Relaxed structures from a DFT study of Mg at the Σ5 (001) twist grain boundary in fcc Cu

They can include metastable forms and reference structures, such as a clean host or a free molecule. Learned potentials proposed many of the starting structures, and made any amorphous part.

A periodic cell (Cu149Mg), relaxed in r2SCAN with the first 20 atoms held:
150
Lattice="5.6536 5.6536 0 -5.6536 5.6536 0 -2.8221 -0.5261 27.4167" pbc="T T T"
Cu 0.778 2.521 0.184
Cu -0.217 4.824 0.183
Cu -3.695 6.005 0.18
Cu 1.959 6.004 0.18
Cu -1.391 6.999 0.187
Cu 4.263 6.999 0.187
Cu 0.778 8.175 0.184
Cu -0.217 10.479 0.183
Cu -1.39 2.632 25.441
Cu -3.695 3.625 25.447
Cu -5.87 4.803 25.442
Cu -0.216 4.804 25.442
Cu -4.876 7.107 25.445
Cu 0.778 7.106 25.445
Cu -1.39 8.286 25.441
Cu -3.695 9.279 25.447
Cu -2.543 0.307 25.665
Cu -2.543 5.96 25.665
Cu -5.37 3.142 27.379
Cu 0.284 3.142 27.379
Cu -0.89 3.12 1.915
Cu -4.232 4.231 1.917
Cu 1.422 4.231 1.917
Cu -2.005 5.346 1.916
Cu 3.649 5.347 1.915
Cu -3.117 7.657 1.918
Cu 2.537 7.657 1.918
Cu -0.89 8.773 1.915
Cu 0.268 0.848 1.98
Cu 0.268 6.501 1.979
Cu -1.452 1.416 3.715
Cu 0.816 2.556 3.716
Cu -2.574 3.677 3.726
Cu 3.078 3.677 3.726
Cu -0.315 4.8 3.716
Cu -3.698 5.938 3.717
Cu 1.956 5.937 3.717
Cu -1.452 7.07 3.715
Cu 0.816 8.208 3.715
Cu -0.316 10.454 3.715
Cu 0.234 0.852 5.495
Cu -0.892 3.114 5.507
Cu -4.287 4.246 5.504
Cu 1.367 4.247 5.507
Cu -2.022 5.374 5.506
Cu 3.631 5.373 5.507
Cu 0.235 6.505 5.495
Cu -3.157 7.638 5.504
Cu 2.498 7.636 5.503
Cu -0.895 8.767 5.505
Cu -1.473 1.416 7.287
Cu 0.788 2.551 7.29
Cu -2.603 3.68 7.286
Cu 3.048 3.682 7.295
Cu -0.341 4.814 7.298
Cu -3.74 5.942 7.282
Cu 1.916 5.944 7.288
Cu -1.475 7.074 7.287
Cu 0.786 8.205 7.282
Cu -0.344 10.464 7.295
Cu -0.921 3.105 9.075
Cu -4.312 4.241 9.075
Cu 1.341 4.252 9.086
Cu -2.07 5.379 9.065
Cu 3.591 5.384 9.079
Cu -5.442 6.507 9.072
Cu 0.209 6.529 9.073
Cu -3.184 7.635 9.07
Cu 2.469 7.646 9.064
Cu -0.923 8.768 9.082
Cu -6.025 4.825 10.828
Cu -0.4 4.836 10.793
Cu -1.513 1.428 10.878
Cu 0.784 2.513 10.869
Cu -2.64 3.647 10.877
Cu -3.752 5.934 10.878
Cu 1.895 6.011 10.869
Cu -1.518 7.082 10.874
Cu 0.775 8.212 10.897
Cu -2.647 9.318 10.867
Cu 1.243 4.34 12.491
Cu -0.857 3.135 12.607
Cu -4.354 4.295 12.637
Cu -2.037 5.276 12.633
Cu 3.556 5.329 12.624
Cu -0.932 8.834 12.609
Cu -5.547 6.478 12.66
Cu 0.107 6.548 12.67
Cu -3.148 2.001 12.847
Cu -3.184 7.542 12.77
Mg 2.19 3.709 14.645
Cu -5.945 4.747 14.582
Cu -0.316 4.877 14.568
Cu -1.342 2.578 14.826
Cu -3.563 3.668 14.78
Cu -2.607 5.982 14.805
Cu 3.235 6.084 14.841
Cu -4.787 7.071 14.819
Cu 1.011 7.067 14.811
Cu -1.257 8.001 14.777
Cu 0.345 8.767 16.538
Cu -0.77 0.863 16.593
Cu -3.039 2.021 16.625
Cu 0.335 3.162 16.552
Cu -1.919 4.279 16.557
Cu -4.228 5.353 16.554
Cu 1.482 5.39 16.567
Cu -0.768 6.464 16.572
Cu -3.045 7.633 16.597
Cu -1.857 9.912 16.562
Cu 2.038 3.693 18.335
Cu -1.351 8.205 18.346
Cu -2.485 0.294 18.355
Cu -1.356 2.575 18.365
Cu -3.632 3.697 18.362
Cu -5.876 4.813 18.371
Cu -0.225 4.818 18.364
Cu -2.499 5.939 18.355
Cu -4.756 7.086 18.352
Cu 0.896 7.085 18.361
Cu -3.072 1.994 20.132
Cu 0.33 3.127 20.146
Cu -1.937 4.257 20.141
Cu -4.2 5.389 20.142
Cu 1.457 5.384 20.134
Cu -6.46 6.521 20.135
Cu -0.809 6.518 20.136
Cu -3.069 7.65 20.126
Cu -1.937 9.906 20.133
Cu -5.333 3.124 20.153
Cu -2.517 0.3 21.908
Cu -1.394 2.56 21.919
Cu -3.639 3.691 21.922
Cu -5.91 4.832 21.922
Cu -0.253 4.83 21.921
Cu -2.517 5.955 21.912
Cu -4.776 7.079 21.921
Cu 0.876 7.075 21.921
Cu -1.395 8.213 21.921
Cu -3.637 9.346 21.921
Cu -3.086 1.972 23.715
Cu -5.355 3.127 23.652
Cu 0.299 3.128 23.653
Cu -1.975 4.283 23.714
Cu -4.2 5.399 23.718
Cu 1.454 5.399 23.718
Cu -6.512 6.511 23.712
Cu -0.859 6.51 23.712
Cu -3.086 7.626 23.717
Cu -1.975 9.938 23.714

A periodic cell (Cu149Mg), relaxed in r2SCAN with the first 20 atoms held:
150
Lattice="5.6536 5.6536 0 -5.6536 5.6536 0 -2.8221 -0.5261 27.4167" pbc="T T T"
Cu 0.778 2.521 0.184
Cu -0.217 4.824 0.183
Cu -3.695 6.005 0.18
Cu 1.959 6.004 0.18
Cu -1.391 6.999 0.187
Cu 4.263 6.999 0.187
Cu 0.778 8.175 0.184
Cu -0.217 10.479 0.183
Cu -1.39 2.632 25.441
Cu -3.695 3.625 25.447
Cu -5.87 4.803 25.442
Cu -0.216 4.804 25.442
Cu -4.876 7.107 25.445
Cu 0.778 7.106 25.445
Cu -1.39 8.286 25.441
Cu -3.695 9.279 25.447
Cu -2.543 0.307 25.665
Cu -2.543 5.96 25.665
Cu -5.37 3.142 27.379
Cu 0.284 3.142 27.379
Cu -0.875 3.119 1.917
Cu -4.216 4.229 1.915
Cu 1.437 4.229 1.915
Cu -1.99 5.346 1.916
Cu 3.663 5.345 1.915
Cu -3.102 7.656 1.917
Cu 2.552 7.656 1.916
Cu -0.875 8.771 1.917
Cu 0.283 0.848 1.979
Cu 0.283 6.5 1.979
Cu -1.423 1.415 3.714
Cu 0.846 2.554 3.717
Cu -2.545 3.675 3.727
Cu 3.106 3.674 3.725
Cu -0.285 4.798 3.717
Cu -3.667 5.936 3.715
Cu 1.984 5.935 3.717
Cu -1.422 7.066 3.717
Cu 0.847 8.205 3.714
Cu -0.285 10.451 3.712
Cu 0.278 0.847 5.489
Cu -0.847 3.111 5.51
Cu -4.245 4.245 5.5
Cu 1.409 4.247 5.51
Cu -1.978 5.367 5.51
Cu 3.676 5.369 5.501
Cu 0.276 6.5 5.499
Cu -3.114 7.633 5.502
Cu 2.54 7.633 5.502
Cu -0.848 8.764 5.5
Cu -1.411 1.402 7.278
Cu 0.851 2.542 7.285
Cu -2.55 3.668 7.287
Cu -0.285 4.808 7.316
Cu -3.69 5.935 7.278
Cu 1.977 5.947 7.285
Cu -1.424 7.07 7.285
Cu 0.839 8.209 7.278
Cu -2.536 9.334 7.28
Cu -0.285 10.461 7.301
Cu -0.85 3.071 9.058
Cu -4.247 4.218 9.086
Cu 1.448 4.244 9.058
Cu -2.023 5.372 9.058
Cu 3.673 5.398 9.086
Cu -5.35 6.501 9.088
Cu 0.277 6.544 9.06
Cu -3.113 7.634 9.074
Cu 2.54 7.634 9.074
Cu -0.876 8.767 9.086
Cu -5.942 4.808 10.823
Cu -1.373 1.455 10.902
Cu 0.939 2.493 10.921
Cu -2.603 3.584 10.92
Mg -0.289 4.809 10.878
Cu -3.641 5.894 10.902
Cu 2.028 6.033 10.922
Cu -1.513 7.124 10.924
Cu 0.799 8.162 10.901
Cu -2.586 9.376 10.9
Cu -4.317 4.228 12.637
Cu 3.738 5.388 12.641
Cu -5.361 6.435 12.64
Cu -0.866 8.838 12.639
Cu -0.697 3.057 12.724
Cu 1.462 4.396 12.721
Cu -2.041 5.218 12.728
Cu 0.126 6.56 12.726
Cu -3.112 1.986 12.897
Cu -3.114 7.641 12.897
Cu -5.939 4.822 14.594
Cu -0.285 4.82 14.6
Cu -3.607 3.705 14.815
Cu 3.041 5.948 14.817
Cu -4.817 7.155 14.813
Cu -1.409 8.15 14.82
Cu -1.472 2.5 14.855
Cu 2.042 3.641 14.853
Cu -2.608 6.011 14.853
Cu 0.899 7.152 14.851
Cu -0.847 0.838 16.557
Cu -3.112 1.999 16.628
Cu 0.262 3.148 16.563
Cu -1.961 4.279 16.564
Cu -4.273 5.389 16.556
Cu 1.391 5.371 16.562
Cu -0.829 6.501 16.564
Cu -3.112 7.652 16.629
Cu 0.28 8.814 16.558
Cu -1.95 9.916 16.559
Cu -1.409 2.565 18.356
Cu -3.678 3.705 18.356
Cu 1.976 3.699 18.357
Cu -5.936 4.825 18.364
Cu -0.283 4.824 18.365
Cu 3.109 5.945 18.354
Cu -2.545 5.951 18.355
Cu -4.819 7.086 18.356
Cu 0.841 7.087 18.357
Cu -1.403 8.219 18.355
Cu -0.851 0.869 20.139
Cu -3.112 1.998 20.129
Cu -5.37 3.13 20.148
Cu 0.283 3.129 20.148
Cu -1.978 4.259 20.138
Cu -4.242 5.391 20.139
Cu 1.413 5.39 20.138
Cu -0.85 6.523 20.139
Cu -3.112 7.652 20.129
Cu -1.977 9.912 20.138
Cu -2.546 0.303 21.911
Cu -1.422 2.563 21.921
Cu -3.666 3.694 21.921
Cu -5.937 4.833 21.923
Cu -0.283 4.833 21.922
Cu -2.546 5.957 21.911
Cu -4.805 7.08 21.921
Cu 0.849 7.08 21.921
Cu -1.422 8.216 21.921
Cu -3.666 9.348 21.921
Cu -3.101 1.973 23.716
Cu -5.369 3.129 23.653
Cu 0.284 3.129 23.653
Cu -1.989 4.285 23.715
Cu -4.214 5.4 23.717
Cu 1.439 5.4 23.716
Cu -6.527 6.512 23.714
Cu -0.874 6.512 23.714
Cu -3.101 7.627 23.716
Cu -1.99 9.938 23.715

A slab (Cu149Mg), relaxed in r2SCAN with the first 20 atoms held:
150
Lattice="5.6536 5.6536 0 -5.6536 5.6536 0 0 0 38.16" pbc="T T F"
Cu 0.785 1.468 17.111
Cu -1.386 2.646 17.111
Cu 1.963 3.638 17.111
Cu -0.207 4.817 17.111
Cu 0.785 7.121 17.111
Cu -1.386 8.3 17.111
Cu 1.963 9.292 17.111
Cu -0.207 10.47 17.111
Cu -2.538 5.969 17.332
Cu 3.116 5.969 17.332
Cu 0.289 3.142 19.046
Cu 0.289 8.796 19.046
Cu -3.035 4.294 19.266
Cu 2.619 4.294 19.266
Cu -0.863 5.473 19.266
Cu 4.791 5.473 19.266
Cu -4.213 6.466 19.266
Cu 1.441 6.465 19.266
Cu -2.042 7.644 19.266
Cu 3.612 7.644 19.266
Mg -0.277 4.838 6.087
Cu 0.789 1.477 6.481
Cu -1.493 2.482 6.496
Cu 2.077 3.621 6.496
Cu -3.636 3.774 6.481
Cu 3.083 5.902 6.481
Cu -2.63 6.056 6.496
Cu 0.94 7.193 6.496
Cu -1.342 8.198 6.481
Cu -0.277 10.492 6.489
Cu -0.859 0.863 8.236
Cu 0.271 3.149 8.191
Cu -1.965 4.29 8.191
Cu 3.698 4.255 8.236
Cu -4.251 5.421 8.236
Cu 1.413 5.386 8.191
Cu -0.824 6.527 8.191
Cu 0.306 8.813 8.236
Cu -3.104 7.665 8.255
Cu 2.55 7.665 8.255
Cu 0.846 1.451 10.019
Cu -1.404 2.586 10.008
Cu -3.665 3.714 10.019
Cu 1.976 3.709 10.008
Cu -0.276 4.838 9.989
Cu -2.53 5.966 10.007
Cu 3.111 5.962 10.017
Cu 0.851 7.093 10.008
Cu -1.399 8.227 10.019
Cu -0.276 10.491 10.031
Cu -0.844 0.886 11.798
Cu 0.287 3.147 11.806
Cu -1.966 4.275 11.796
Cu 3.678 4.271 11.798
Cu -4.23 5.404 11.798
Cu 1.415 5.4 11.796
Cu -0.84 6.531 11.796
Cu -3.105 7.665 11.792
Cu 2.549 7.665 11.792
Cu 0.291 8.792 11.808
Cu 0.855 1.44 13.581
Cu -1.416 2.577 13.584
Cu -3.659 3.708 13.581
Cu 1.993 3.707 13.584
Cu -0.277 4.846 13.587
Cu -2.538 5.97 13.574
Cu 3.114 5.969 13.571
Cu 0.855 7.091 13.584
Cu -1.416 8.229 13.581
Cu -0.277 10.5 13.579
Cu 0.289 3.141 15.318
Cu 0.289 8.796 15.317
Cu -0.867 0.87 15.38
Cu -1.983 4.298 15.382
Cu 3.672 4.298 15.38
Cu -4.21 5.413 15.38
Cu 1.446 5.413 15.382
Cu -0.867 6.526 15.382
Cu -3.094 7.64 15.381
Cu 2.56 7.64 15.381
Cu -0.267 1.471 21
Cu 1.96 2.586 21.001
Cu -1.383 3.698 21.001
Cu -4.809 4.814 21
Cu 0.844 4.813 21.001
Cu -0.267 7.125 21
Cu 1.96 8.24 21.001
Cu -1.383 9.352 21.001
Cu -2.538 5.969 21.064
Cu 3.116 5.969 21.064
Cu -1.972 2.019 22.802
Cu 0.289 3.142 22.812
Cu -3.104 4.265 22.802
Cu 2.55 4.265 22.802
Cu -0.834 5.403 22.802
Cu 4.82 5.403 22.802
Cu -4.242 6.535 22.802
Cu 1.411 6.535 22.802
Cu -1.972 7.673 22.802
Cu 0.289 8.796 22.812
Cu -0.278 1.446 24.593
Cu 1.985 2.575 24.593
Cu -1.407 3.709 24.593
Cu -4.798 4.838 24.593
Cu 0.856 4.838 24.593
Cu -2.538 5.969 24.583
Cu 3.116 5.969 24.583
Cu -0.278 7.1 24.593
Cu 1.985 8.229 24.593
Cu -1.407 9.363 24.593
Cu -1.974 2.011 26.379
Cu 0.289 3.142 26.381
Cu -3.102 4.274 26.379
Cu 2.552 4.274 26.379
Cu -0.843 5.405 26.379
Cu 4.811 5.405 26.379
Cu -4.233 6.533 26.379
Cu 1.421 6.533 26.379
Cu -1.974 7.664 26.379
Cu 0.289 8.796 26.381
Cu -0.277 1.446 28.171
Cu 1.985 2.577 28.171
Cu -1.407 3.708 28.171
Cu -4.799 4.839 28.171
Cu 0.854 4.839 28.171
Cu -2.538 5.969 28.172
Cu 3.116 5.969 28.172
Cu -0.277 7.099 28.171
Cu 1.985 8.23 28.171
Cu -1.407 9.361 28.171
Cu -1.972 2.012 29.969
Cu 0.289 3.142 29.969
Cu -3.104 4.273 29.97
Cu 2.55 4.273 29.97
Cu -0.841 5.403 29.969
Cu 4.812 5.403 29.969
Cu -4.234 6.535 29.97
Cu 1.419 6.535 29.969
Cu -1.972 7.665 29.969
Cu 0.289 8.796 29.969
Cu -0.276 1.446 31.704
Cu 1.985 2.577 31.704
Cu -1.407 3.707 31.704
Cu -4.8 4.838 31.704
Cu 0.854 4.838 31.704
Cu -2.538 5.969 31.703
Cu 3.116 5.969 31.703
Cu -0.276 7.1 31.704
Cu 1.985 8.231 31.704
Cu -1.407 9.361 31.704

A slab (Cu149Mg), relaxed in r2SCAN with the first 20 atoms held:
150
Lattice="5.6536 5.6536 0 -5.6536 5.6536 0 0 0 38.16" pbc="T T F"
Cu 0.785 1.468 17.111
Cu -1.386 2.646 17.111
Cu 1.963 3.638 17.111
Cu -0.207 4.817 17.111
Cu 0.785 7.121 17.111
Cu -1.386 8.3 17.111
Cu 1.963 9.292 17.111
Cu -0.207 10.47 17.111
Cu -2.538 5.969 17.332
Cu 3.116 5.969 17.332
Cu 0.289 3.142 19.046
Cu 0.289 8.796 19.046
Cu -3.035 4.294 19.266
Cu 2.619 4.294 19.266
Cu -0.863 5.473 19.266
Cu 4.791 5.473 19.266
Cu -4.213 6.466 19.266
Cu 1.441 6.465 19.266
Cu -2.042 7.644 19.266
Cu 3.612 7.644 19.266
Cu 0.855 1.446 6.488
Cu -1.407 2.577 6.488
Cu -3.669 3.708 6.488
Cu 1.985 3.708 6.488
Cu -0.277 4.839 6.488
Cu -2.538 5.969 6.488
Cu 3.116 5.969 6.488
Cu 0.854 7.1 6.488
Cu -1.407 8.23 6.488
Cu -0.277 10.492 6.488
Cu -0.842 0.881 8.219
Cu 0.289 3.143 8.219
Cu -1.972 4.273 8.219
Cu 3.681 4.273 8.219
Cu -4.234 5.404 8.219
Cu 1.419 5.404 8.219
Cu -0.842 6.535 8.219
Cu -3.104 7.666 8.219
Cu 2.55 7.666 8.219
Cu 0.289 8.796 8.219
Cu 0.853 1.447 10.012
Cu -1.407 2.578 10.012
Cu -3.669 3.707 10.012
Cu 1.984 3.707 10.012
Cu -0.276 4.838 10.012
Cu -2.538 5.969 10.011
Cu 3.116 5.969 10.011
Cu 0.853 7.101 10.012
Cu -1.407 8.232 10.012
Cu -0.276 10.492 10.012
Cu -0.842 0.883 11.796
Cu 0.289 3.142 11.806
Cu -1.971 4.274 11.796
Cu 3.682 4.273 11.796
Cu -4.234 5.402 11.796
Cu 1.42 5.402 11.796
Cu -0.842 6.536 11.796
Cu -3.105 7.665 11.796
Cu 2.549 7.665 11.796
Cu 0.289 8.796 11.806
Cu 0.855 1.438 13.583
Cu -1.415 2.577 13.582
Cu -3.661 3.708 13.582
Cu 1.993 3.708 13.582
Cu -0.277 4.846 13.582
Cu -2.538 5.969 13.572
Cu 3.116 5.969 13.572
Cu 0.854 7.092 13.582
Cu -1.415 8.23 13.582
Cu -0.277 10.5 13.582
Cu 0.289 3.142 15.318
Cu 0.289 8.796 15.317
Cu -0.867 0.871 15.381
Cu -1.982 4.298 15.381
Cu 3.671 4.298 15.381
Cu -4.209 5.413 15.38
Cu 1.445 5.413 15.38
Cu -0.867 6.525 15.38
Cu -3.094 7.64 15.381
Cu 2.56 7.64 15.381
Cu -0.267 1.471 21
Cu 1.96 2.586 21.002
Cu -1.384 3.698 21.001
Cu -4.808 4.814 21.001
Cu 0.844 4.814 21.001
Cu -0.267 7.125 21
Cu 1.96 8.241 21.002
Cu -1.382 9.351 21.001
Cu -2.538 5.968 21.064
Cu 3.116 5.97 21.064
Cu -1.973 2.021 22.805
Cu 0.287 3.142 22.812
Cu -3.104 4.265 22.807
Cu 2.549 4.265 22.801
Cu -0.836 5.402 22.805
Cu 4.822 5.403 22.802
Cu -4.242 6.534 22.805
Cu 1.41 6.536 22.802
Cu -1.971 7.671 22.802
Cu 0.291 8.796 22.815
Cu -0.278 1.446 24.593
Cu 1.986 2.576 24.59
Cu -1.409 3.711 24.601
Cu -4.796 4.836 24.601
Cu 0.856 4.836 24.59
Cu -2.54 5.968 24.591
Cu 3.114 5.969 24.58
Cu -0.278 7.1 24.593
Cu 1.986 8.23 24.601
Cu -1.407 9.365 24.59
Cu -1.968 2.006 26.383
Cu 0.3 3.144 26.375
Cu -3.102 4.274 26.404
Cu 2.551 4.274 26.386
Cu -0.838 5.41 26.383
Cu 4.8 5.403 26.373
Cu -4.239 6.538 26.382
Cu 1.422 6.522 26.374
Cu -1.976 7.675 26.374
Cu 0.283 8.79 26.384
Cu -0.277 1.446 28.182
Cu 1.971 2.587 28.188
Cu -1.373 3.705 28.159
Cu -4.834 4.842 28.159
Cu 0.864 4.853 28.188
Cu -2.535 6.003 28.161
Cu 3.13 5.959 28.189
Cu -0.277 7.099 28.182
Cu 1.982 8.196 28.16
Cu -1.417 9.347 28.188
Cu -1.933 1.97 30.009
Cu 0.264 3.177 30
Mg -3.104 4.273 30.011
Cu 2.55 4.273 29.991
Cu -0.8 5.443 30.009
Cu 4.837 5.369 30
Cu -4.274 6.577 30.01
Cu 1.454 6.559 30
Cu -2.007 7.641 30
Cu 0.247 8.757 30.009
Cu 1.953 2.604 31.742
Cu 0.88 4.87 31.741
Cu 3.147 5.942 31.742
Cu -1.434 9.329 31.741
Cu -0.277 1.446 31.754
Cu -1.36 3.716 31.809
Cu -2.547 6.017 31.808
Cu -0.276 7.1 31.753
Cu 1.993 8.183 31.808
Cu 0.807 10.483 31.809
